Relaxed structures from a DFT study of an interstitial N2 molecule in amorphous In-Ga-Zn oxide (In:Ga:Zn = 1:2:1)

They can include metastable forms and reference structures, such as a clean host or a free molecule. Learned potentials proposed many of the starting structures, and made any amorphous part.

A periodic cell (Ga36In18N2O99Zn18), relaxed in r2SCAN:
173
Lattice="12.8828 0 0 0 12.8828 0 0 0 12.8828" pbc="T T T"
O 11.336 0.135 0.067
O 3.647 5.654 0.299
O 3.345 2.656 0.606
Ga 1.127 9.268 0.628
O 12.679 5.273 0.83
O 9.373 6.869 0.912
Ga 4.578 7.224 0.882
Zn 4.81 1.335 0.966
In 1.692 6.351 0.998
O 6.378 6.696 1.171
O 10.262 10.203 1.193
In 8.218 10.571 1.204
O 8.644 2.022 1.296
In 10.94 8.216 1.261
Ga 9.261 3.795 1.363
Ga 2.283 12.028 1.433
Ga 6.208 4.81 1.502
Zn 12.19 1.056 1.553
O 2.374 10.213 1.553
Ga 5.203 11.183 1.623
O 6.823 12.049 1.588
O 0.212 8.112 1.751
O 3.99 12.565 1.863
O 3.175 7.508 2.029
O 7.864 4.662 2.215
O 1.003 0.144 2.254
Zn 3.267 3.761 2.368
Zn 8.129 6.952 2.407
O 5.237 9.556 2.431
O 5.865 1.745 2.542
Ga 12.486 4.45 2.527
O 10.592 3.949 2.626
O 1.704 4.924 2.61
Ga 7.645 1.34 2.72
O 4.928 4.757 2.832
O 8.057 9.091 2.837
O 12.792 2.628 2.857
Zn 3.345 9.165 2.934
O 11.078 0.484 3.21
O 11.043 8.098 3.391
Ga 1.336 1.618 3.453
Ga 12.822 8.606 3.545
O 2.978 2.339 3.638
Ga 6.427 9.071 3.853
O 0.547 10.283 3.939
Zn 12.578 12 3.868
O 8.082 12.832 3.914
Zn 4.605 1.283 3.983
In 10.693 2.374 4.06
O 8.447 2.533 4.126
O 12.354 5.479 4.075
O 8.801 6.432 4.086
O 10.752 10.87 4.096
Zn 8.243 4.465 4.278
Ga 5.164 5.713 4.391
O 5.453 7.554 4.387
Ga 9.826 12.374 4.36
In 1.549 5.744 4.525
In 9.575 9.228 4.521
Zn 10.713 6.263 4.627
O 1.141 7.78 4.676
O 3.391 9.593 4.808
O 3.559 12.665 4.833
O 0.659 0.68 4.874
O 5.965 10.628 4.871
O 3.542 5.909 5.323
O 6.621 5.079 5.366
O 7.668 8.788 5.456
Ga 4.279 11.099 5.451
O 9.984 0.779 5.721
O 5.586 1.772 5.704
In 7.773 1.127 5.77
O 1.426 4.035 5.793
In 1.424 9.641 5.785
O 11.359 2.986 5.926
Ga 2.067 0.226 5.965
O 10.243 7.777 6.008
O 9.377 4.977 6.092
In 8.142 6.75 6.102
In 4.09 7.877 6.07
O 9.02 11.081 6.121
Ga 7.228 10.662 6.225
Zn 6.338 3.522 6.582
O 1.364 11.569 6.592
Ga 0.008 3.554 6.817
O 6.694 12.487 6.843
In 3.064 3.484 6.898
Ga 11.29 1.217 7.04
Ga 4.862 0.609 7.052
O 3.059 1.379 7.059
N 0.786 6.771 7.111
O 12.608 9.382 7.066
O 7.833 2.559 7.324
O 2.912 9.123 7.297
O 4.258 11.601 7.255
Ga 10.066 3.945 7.421
N 1.823 6.632 7.438
O 0.204 1.778 7.459
O 5.381 7.195 7.54
Ga 11.049 8.501 7.458
O 4.831 4.036 7.604
O 11.328 12.327 7.684
Ga 9.705 11.444 7.802
O 11.884 4.715 7.857
O 6.773 9.977 7.877
O 10.335 2.254 8.238
O 8.038 7.136 8.197
In 0.042 11.131 8.169
Ga 6.582 8.275 8.424
O 10.196 9.802 8.52
O 1.862 3.815 8.636
Zn 5.184 5.554 8.665
Ga 3.222 10.365 8.663
O 5.371 0.879 8.881
O 11.144 7.382 8.945
In 6.182 11.736 8.897
O 8.614 12.442 8.963
In 8.529 1.7 9.139
O 9.395 4.515 9.13
In 1.057 1.83 9.335
Ga 12.048 5.843 9.292
O 1.792 11.396 9.254
Ga 8.302 5.904 9.556
Ga 2.245 5.086 9.906
O 6.663 5.146 9.925
O 0.876 6.394 9.885
O 4.441 10.994 9.908
O 3.808 6.045 9.984
O 2.846 8.797 9.971
O 5.924 8.359 10.126
O 0.052 9.506 10.15
O 12.784 0.136 10.278
Ga 4.475 1.556 10.332
O 12.41 2.812 10.424
In 10.906 8.89 10.434
O 2.654 1.354 10.53
Zn 10.393 3.549 10.531
Ga 1.228 8.131 10.513
Ga 4.202 7.738 10.582
O 4.619 3.364 10.676
O 6.96 11.082 10.708
Zn 8.847 11.542 10.737
O 7.477 2.231 10.866
O 11.482 5.234 10.936
O 10.057 1.676 10.985
Ga 6.439 3.71 11.045
O 8.794 6.736 11.11
In 0.854 11.392 11.106
O 10.521 10.764 11.162
Ga 11.817 1.203 11.439
Zn 3.889 11.886 11.514
O 2.04 4.283 11.553
Ga 6.04 9.635 11.598
O 5.063 0.689 11.924
In 0.023 4.026 12.076
O 11.259 7.714 12.128
Ga 10.234 6.086 12.16
Ga 3.843 4.045 12.292
O 1.564 7.911 12.337
O 4.714 8.246 12.269
Zn 6.608 12.411 12.302
Zn 8.813 1.341 12.4
Zn 2.036 1.546 12.409
O 8.547 12.306 12.521
O 2.228 12.366 12.456
O 9.797 4.287 12.575
Zn 7.725 7.36 12.618
O 7.515 9.229 12.651
O 5.117 10.903 12.663
O 0.181 2.038 12.827
O 5.847 3.992 12.808
O 0.004 10.57 12.846
Ga 11.095 11.239 12.838

A periodic cell (Ga36In18N2O99Zn18), relaxed in HSE06:
173
Lattice="12.8828 0 0 0 12.8828 0 0 0 12.8828" pbc="T T T"
O 11.327 0.141 0.075
O 3.635 5.63 0.312
O 3.347 2.642 0.601
Ga 1.1 9.269 0.625
O 12.722 5.258 0.84
O 9.374 6.883 0.923
Ga 4.575 7.195 0.872
Zn 4.801 1.313 0.963
In 1.702 6.348 1.013
O 6.373 6.688 1.182
O 10.243 10.211 1.186
In 8.206 10.547 1.199
O 8.656 2.042 1.306
In 10.922 8.237 1.261
Ga 9.277 3.808 1.375
Ga 2.27 12.015 1.405
Ga 6.218 4.806 1.503
Zn 12.197 1.062 1.552
O 2.343 10.206 1.558
Ga 5.188 11.154 1.593
O 6.807 11.994 1.553
O 0.181 8.126 1.75
O 3.981 12.537 1.815
O 3.179 7.504 2.015
O 1.008 0.141 2.239
O 7.872 4.665 2.217
Zn 3.278 3.767 2.372
Zn 8.145 6.947 2.427
O 5.232 9.558 2.445
O 5.877 1.732 2.527
Ga 12.513 4.448 2.535
O 10.617 3.943 2.625
O 1.72 4.936 2.63
Ga 7.661 1.403 2.745
O 4.945 4.757 2.836
O 8.057 9.086 2.844
O 12.817 2.631 2.852
Zn 3.346 9.16 2.923
O 11.087 0.515 3.224
Ga 1.349 1.609 3.434
O 11.031 8.123 3.391
Ga 12.813 8.613 3.542
O 2.987 2.328 3.62
Ga 6.435 9.073 3.855
Zn 12.586 12.006 3.875
O 8.084 12.868 3.905
Zn 4.622 1.29 3.983
O 0.529 10.279 3.96
In 10.7 2.394 4.064
O 8.464 2.552 4.143
O 12.369 5.481 4.074
O 8.826 6.418 4.102
O 10.728 10.895 4.084
Zn 8.242 4.477 4.306
Ga 9.826 12.409 4.339
Ga 5.172 5.722 4.392
O 5.481 7.557 4.399
In 1.557 5.754 4.533
In 9.58 9.255 4.534
Zn 10.743 6.312 4.597
O 1.119 7.779 4.675
O 3.402 9.582 4.807
O 3.583 12.64 4.786
O 0.692 0.674 4.861
O 5.986 10.611 4.885
O 3.543 5.955 5.293
O 6.618 5.079 5.368
Ga 4.297 11.089 5.436
O 7.698 8.782 5.46
O 9.976 0.784 5.725
O 5.61 1.744 5.695
In 7.783 1.115 5.789
O 1.435 4.072 5.829
In 1.437 9.625 5.776
Ga 2.114 0.203 5.917
O 11.371 2.986 5.918
O 10.27 7.8 6.011
O 9.356 4.974 6.137
In 8.187 6.762 6.111
In 4.106 7.881 6.062
O 9.029 11.076 6.135
Ga 7.243 10.659 6.239
Zn 6.327 3.51 6.574
O 1.403 11.56 6.557
Ga 0.001 3.568 6.816
In 3.038 3.448 6.932
O 6.713 12.476 6.859
Ga 4.88 0.598 7.045
Ga 11.279 1.247 7.038
O 3.081 1.367 7.009
N 0.782 6.795 7.142
O 12.624 9.405 7.066
O 4.268 11.609 7.225
O 7.788 2.519 7.348
O 2.919 9.118 7.284
N 1.817 6.629 7.436
O 0.191 1.807 7.481
Ga 10.076 3.979 7.463
O 5.361 7.206 7.549
Ga 11.072 8.519 7.465
O 4.804 4.051 7.558
O 11.337 12.354 7.67
Ga 9.72 11.457 7.805
O 11.886 4.727 7.869
O 6.769 9.97 7.876
In 0.058 11.178 8.096
O 10.311 2.274 8.227
O 8.024 7.127 8.198
Ga 6.577 8.271 8.415
O 10.227 9.821 8.521
Zn 5.17 5.546 8.646
O 1.863 3.802 8.658
Ga 3.186 10.33 8.67
O 5.348 0.856 8.881
In 6.14 11.713 8.886
O 11.163 7.401 8.953
O 8.647 12.455 8.967
In 8.528 1.695 9.142
O 9.407 4.537 9.161
O 1.751 11.363 9.242
Ga 12.04 5.85 9.311
In 1.021 1.853 9.359
Ga 8.279 5.901 9.563
Ga 2.244 5.078 9.917
O 6.65 5.125 9.903
O 0.878 6.385 9.892
O 4.405 10.99 9.88
O 3.805 6.032 9.98
O 2.844 8.767 9.971
O 5.916 8.362 10.113
O 0.07 9.483 10.198
O 12.78 0.157 10.296
Ga 4.459 1.539 10.33
O 12.396 2.832 10.444
In 10.935 8.912 10.433
O 2.637 1.356 10.513
Ga 1.234 8.111 10.537
Zn 10.363 3.576 10.593
Ga 4.21 7.72 10.57
O 4.618 3.34 10.688
O 6.939 11.077 10.686
Zn 8.834 11.545 10.729
O 7.488 2.246 10.857
O 10.057 1.693 11.001
Ga 6.43 3.704 11.038
O 11.49 5.255 10.96
O 8.757 6.703 11.13
In 0.814 11.388 11.09
O 10.508 10.761 11.169
Ga 11.808 1.217 11.454
Zn 3.879 11.867 11.508
O 2.04 4.273 11.556
Ga 6.046 9.617 11.585
O 5.051 0.665 11.91
In 0.031 4.032 12.082
O 11.218 7.737 12.132
Ga 10.22 6.106 12.161
Ga 3.842 4.028 12.297
O 4.738 8.197 12.255
Zn 6.593 12.377 12.293
Zn 8.814 1.332 12.414
Zn 2.03 1.536 12.395
O 1.558 7.902 12.359
O 2.204 12.341 12.43
O 8.532 12.309 12.506
O 9.812 4.308 12.595
Zn 7.71 7.353 12.636
O 7.514 9.226 12.639
O 5.092 10.858 12.638
O 0.178 2.044 12.82
O 5.85 4.01 12.799
O 12.871 10.577 12.842
Ga 11.08 11.249 12.836
